Relaxed structures from a DFT study of a free-standing 1.82 nm thick (111) film of IrAl (Pm-3m); 21 atomic layers, both faces Al-terminated

They can include metastable forms, forms that only their symmetry keeps from distorting, and reference structures, such as a clean host or a free molecule. Many lattices were held, and may come from another functional.

A film (11 Al and 10 Ir atoms), relaxed in PBEsol:
21
Lattice="4.2342 0 0 2.1171 3.6669 0 0 0 32.3" pbc="T T F"
Al 2.117 1.222 7.573
Ir 4.234 2.445 8.461
Al 0 0 9.055
Ir 2.117 1.222 10.19
Al 4.234 2.445 10.948
Ir 0 0 11.859
Al 2.117 1.222 12.694
Ir 4.234 2.445 13.577
Al 0 0 14.408
Ir 2.117 1.222 15.294
Al 4.234 2.445 16.15
Ir 0 0 17.006
Al 2.117 1.222 17.892
Ir 4.234 2.445 18.723
Al 0 0 19.606
Ir 2.117 1.222 20.441
Al 4.234 2.445 21.352
Ir 0 0 22.11
Al 2.117 1.222 23.245
Ir 4.234 2.445 23.839
Al 0 0 24.727

A film (11 Al and 10 Ir atoms), relaxed in r2SCAN:
21
Lattice="4.2342 0 0 2.1171 3.6669 0 0 0 32.3" pbc="T T F"
Al 2.117 1.222 7.582
Ir 4.234 2.445 8.454
Al 0 0 9.04
Ir 2.117 1.222 10.191
Al 4.234 2.445 10.942
Ir 0 0 11.864
Al 2.117 1.222 12.696
Ir 4.234 2.445 13.58
Al 0 0 14.41
Ir 2.117 1.222 15.295
Al 4.234 2.445 16.15
Ir 0 0 17.005
Al 2.117 1.222 17.89
Ir 4.234 2.445 18.72
Al 0 0 19.604
Ir 2.117 1.222 20.436
Al 4.234 2.445 21.358
Ir 0 0 22.109
Al 2.117 1.222 23.26
Ir 4.234 2.445 23.846
Al 0 0 24.718
